Relaxed structures: P42/nmc ZrO2(100) on Ama2 Sr2SnS4(010)

4 cells of ZrO2(100) on 1 of Sr2SnS4(010), with [010] along [001]; the film is strained by +1.1% and −3.9% in the plane and +0.4% along its normal. The learned potential PET-MAD placed the film on the substrate, for up to three pairs of terminations. DFT then relaxed up to 6 Å on each side of the interface, with the rest of the substrate held and the rest of the film rigid, and the same atoms of each slab alone.

The interface (88 O, 32 S, 8 Sn, 16 Sr and 44 Zr atoms), relaxed in r2SCAN+rVV10:
188
Lattice="7.2748 0 0 0 9.9942 0 0 0 53.76" pbc="T T F"
Sr 0.208 0.11 6.925
S 5.874 2.491 7.042
S 1.167 7.399 6.972
Sr 3.696 7.238 8.452
S 2.452 0.713 8.641
Sn 4.101 2.502 8.618
S 2.704 4.449 8.678
Sn 0.107 7.332 9.144
S 5.862 9.205 9.085
S 5.97 5.468 9.386
Sr 0.353 2.994 9.563
S 5.095 2.353 10.827
S 1.844 7.452 10.826
Sr 3.577 9.965 11.486
Sr 3.781 4.912 11.57
S 1.905 2.499 12.139
S 4.982 7.496 12.226
Sr 0.284 7.496 13.471
S 6.074 0.548 13.841
Sn 0.196 2.499 13.81
S 6.074 4.449 13.841
S 2.436 5.546 14.333
S 2.436 9.446 14.333
Sn 3.834 7.496 14.364
Sr 3.922 2.499 14.703
S 1.344 2.499 15.948
S 5.542 7.496 16.035
Sr 7.27 0 16.669
Sr 7.27 4.997 16.669
S 5.542 2.499 17.302
S 1.344 7.496 17.389
Sr 3.922 7.496 18.634
S 2.436 0.548 19.004
Sn 3.834 2.499 18.974
S 2.436 4.449 19.004
S 6.074 5.546 19.497
Sn 0.196 7.496 19.527
S 6.074 9.446 19.497
Sr 0.284 2.499 19.867
S 4.982 2.499 21.111
S 1.905 7.496 21.199
Sr 3.763 9.915 21.772
Sr 3.561 4.961 21.879
S 1.879 2.455 22.509
S 5.07 7.356 22.534
Sr 0.349 7.867 23.805
S 6.019 0.431 23.968
Sn 0.104 2.343 24.121
S 5.877 4.203 24.27
S 2.636 9.469 24.629
S 2.38 5.694 24.712
Sn 3.969 7.49 24.69
Sr 3.81 2.191 24.955
S 1.301 2.413 26.249
S 5.781 7.534 26.252
Sr 0.091 5.043 26.691
O 3.685 1.129 28.598
O 6.615 3.91 28.585
O 3.449 6.153 28.627
O 0.381 8.894 28.698
Zr 1.926 2.158 28.844
O 3.535 3.565 28.773
O 7.219 6.362 28.752
Zr 5.157 7.246 28.835
O 3.547 8.591 28.818
O 7.212 1.438 28.982
Zr 1.741 7.452 29.049
Zr 5.366 2.348 29.054
O 1.546 3.479 30.375
Zr 3.455 4.817 30.379
Zr 7.101 4.869 30.414
O 5.532 8.463 30.433
Zr 7.268 9.86 30.419
O 1.913 0.98 30.538
O 5.248 5.964 30.481
Zr 3.65 9.809 30.454
O 5.363 0.964 30.642
O 1.708 5.983 30.588
O 5.322 3.499 30.701
O 1.796 8.519 30.738
O 7.233 1.367 32.346
O 7.219 3.884 32.348
O 3.363 3.961 32.292
O 7.148 6.348 32.319
O 3.733 8.944 32.326
Zr 5.432 2.36 32.438
Zr 1.75 2.456 32.367
O 3.545 6.455 32.441
Zr 1.675 7.35 32.442
Zr 5.362 7.444 32.381
O 7.161 8.864 32.374
O 3.564 1.464 32.473
O 1.734 0.96 34.16
O 5.372 0.96 34.16
O 1.735 3.462 34.16
O 5.372 3.462 34.16
Zr 3.554 4.935 34.16
Zr 7.191 4.935 34.16
O 1.734 5.957 34.16
O 5.372 5.957 34.16
O 1.735 8.46 34.16
O 5.372 8.46 34.16
Zr 3.554 9.933 34.16
Zr 7.191 9.933 34.16
O 3.553 1.413 35.965
O 7.19 1.413 35.965
Zr 1.733 2.434 35.965
Zr 5.371 2.434 35.965
O 3.553 3.907 35.965
O 7.19 3.907 35.965
O 3.553 6.41 35.965
O 7.19 6.41 35.965
Zr 1.733 7.432 35.965
Zr 5.371 7.432 35.965
O 3.553 8.905 35.965
O 7.19 8.905 35.965
O 1.734 0.96 37.769
O 5.372 0.96 37.769
O 1.735 3.462 37.769
O 5.372 3.462 37.769
Zr 3.554 4.935 37.769
Zr 7.191 4.935 37.769
O 1.734 5.957 37.769
O 5.372 5.957 37.769
O 1.735 8.46 37.769
O 5.372 8.46 37.769
Zr 3.554 9.933 37.769
Zr 7.191 9.933 37.769
O 3.553 1.413 39.574
O 7.19 1.413 39.574
Zr 1.733 2.434 39.574
Zr 5.371 2.434 39.574
O 3.553 3.907 39.574
O 7.19 3.907 39.574
O 3.553 6.41 39.574
O 7.19 6.41 39.574
Zr 1.733 7.432 39.574
Zr 5.371 7.432 39.574
O 3.553 8.905 39.574
O 7.19 8.905 39.574
O 1.734 0.96 41.378
O 5.372 0.96 41.378
O 1.735 3.462 41.378
O 5.372 3.462 41.378
Zr 3.554 4.935 41.378
Zr 7.191 4.935 41.378
O 1.734 5.957 41.378
O 5.372 5.957 41.378
O 1.735 8.46 41.378
O 5.372 8.46 41.378
Zr 3.554 9.933 41.378
Zr 7.191 9.933 41.378
O 3.553 1.424 43.111
O 7.19 1.424 43.111
Zr 1.732 2.391 43.094
Zr 5.37 2.391 43.094
O 3.553 6.421 43.111
O 7.19 6.421 43.111
Zr 1.732 7.388 43.094
Zr 5.37 7.388 43.094
O 3.556 3.916 43.203
O 7.193 3.916 43.203
O 3.556 8.913 43.203
O 7.193 8.913 43.203
O 1.735 0.871 44.998
O 5.373 0.871 44.998
O 1.737 3.39 44.979
O 5.374 3.39 44.979
O 1.735 5.868 44.998
O 5.373 5.868 44.998
O 1.737 8.387 44.979
O 5.374 8.387 44.979
Zr 3.555 4.705 45.198
Zr 7.193 4.705 45.198
Zr 3.555 9.702 45.198
Zr 7.193 9.702 45.198
Zr 1.736 2.176 46.562
Zr 5.373 2.176 46.562
Zr 1.736 7.173 46.562
Zr 5.373 7.173 46.562
O 3.554 3.471 46.81
O 7.191 3.471 46.81
O 3.554 8.468 46.81
O 7.191 8.468 46.81
O 3.553 1.07 46.855
O 7.191 1.07 46.855
O 3.553 6.067 46.855
O 7.191 6.067 46.855

The strained slab of P42/nmc ZrO2(100) alone (88 O and 44 Zr atoms), relaxed in r2SCAN+rVV10:
132
Lattice="7.2748 0 0 0 9.9942 0 0 0 32" pbc="T T F"
O 3.554 1.048 6.928
O 7.191 1.048 6.928
O 3.554 6.045 6.928
O 7.191 6.045 6.928
O 3.554 3.453 6.967
O 7.191 3.453 6.967
O 3.554 8.45 6.967
O 7.191 8.45 6.967
Zr 1.735 2.163 7.205
Zr 5.373 2.163 7.205
Zr 1.735 7.16 7.205
Zr 5.373 7.16 7.205
Zr 3.554 4.693 8.576
Zr 7.191 4.693 8.576
Zr 3.554 9.69 8.576
Zr 7.191 9.69 8.576
O 1.735 0.865 8.778
O 5.373 0.865 8.778
O 1.735 3.387 8.784
O 5.372 3.387 8.784
O 1.735 5.862 8.778
O 5.373 5.862 8.778
O 1.735 8.384 8.784
O 5.372 8.384 8.784
O 3.554 1.384 10.648
O 7.191 1.384 10.648
O 3.554 3.876 10.564
O 7.191 3.876 10.564
O 3.554 6.381 10.648
O 7.191 6.381 10.648
O 3.554 8.873 10.564
O 7.191 8.873 10.564
Zr 1.736 2.365 10.661
Zr 5.373 2.365 10.661
Zr 1.736 7.362 10.661
Zr 5.373 7.362 10.661
O 1.735 0.933 12.388
O 5.372 0.933 12.388
O 1.735 3.436 12.388
O 5.373 3.436 12.388
Zr 3.554 4.909 12.388
Zr 7.192 4.909 12.388
O 1.735 5.931 12.388
O 5.372 5.931 12.388
O 1.735 8.433 12.388
O 5.373 8.433 12.388
Zr 3.554 9.906 12.388
Zr 7.192 9.906 12.388
O 3.553 1.387 14.194
O 7.191 1.387 14.194
Zr 1.734 2.408 14.193
Zr 5.372 2.408 14.193
O 3.554 3.881 14.194
O 7.191 3.881 14.194
O 3.553 6.384 14.194
O 7.191 6.384 14.194
Zr 1.734 7.405 14.193
Zr 5.372 7.405 14.193
O 3.554 8.878 14.194
O 7.191 8.878 14.194
O 1.735 0.933 15.997
O 5.372 0.933 15.997
O 1.735 3.436 15.997
O 5.373 3.436 15.997
Zr 3.554 4.909 15.997
Zr 7.192 4.909 15.997
O 1.735 5.931 15.997
O 5.372 5.931 15.997
O 1.735 8.433 15.997
O 5.373 8.433 15.997
Zr 3.554 9.906 15.997
Zr 7.192 9.906 15.997
O 3.553 1.387 17.802
O 7.191 1.387 17.802
Zr 1.734 2.408 17.802
Zr 5.372 2.408 17.802
O 3.554 3.881 17.803
O 7.191 3.881 17.803
O 3.553 6.384 17.802
O 7.191 6.384 17.802
Zr 1.734 7.405 17.802
Zr 5.372 7.405 17.802
O 3.554 8.878 17.803
O 7.191 8.878 17.803
O 1.735 0.933 19.606
O 5.372 0.933 19.606
O 1.735 3.436 19.606
O 5.373 3.436 19.606
Zr 3.554 4.909 19.606
Zr 7.192 4.909 19.606
O 1.735 5.931 19.606
O 5.372 5.931 19.606
O 1.735 8.433 19.606
O 5.373 8.433 19.606
Zr 3.554 9.906 19.606
Zr 7.192 9.906 19.606
O 3.553 1.398 21.339
O 7.191 1.398 21.339
Zr 1.733 2.365 21.323
Zr 5.37 2.365 21.323
O 3.553 6.395 21.339
O 7.191 6.395 21.339
Zr 1.733 7.362 21.323
Zr 5.37 7.362 21.323
O 3.556 3.889 21.431
O 7.194 3.889 21.431
O 3.556 8.886 21.431
O 7.194 8.886 21.431
O 1.736 0.845 23.226
O 5.373 0.845 23.226
O 1.738 3.364 23.207
O 5.375 3.364 23.207
O 1.736 5.842 23.226
O 5.373 5.842 23.226
O 1.738 8.361 23.207
O 5.375 8.361 23.207
Zr 3.556 4.678 23.426
Zr 7.193 4.678 23.426
Zr 3.556 9.675 23.426
Zr 7.193 9.675 23.426
Zr 1.736 2.15 24.79
Zr 5.374 2.15 24.79
Zr 1.736 7.147 24.79
Zr 5.374 7.147 24.79
O 3.555 3.445 25.038
O 7.192 3.445 25.038
O 3.555 8.442 25.038
O 7.192 8.442 25.038
O 3.554 1.044 25.083
O 7.191 1.044 25.083
O 3.554 6.041 25.083
O 7.191 6.041 25.083
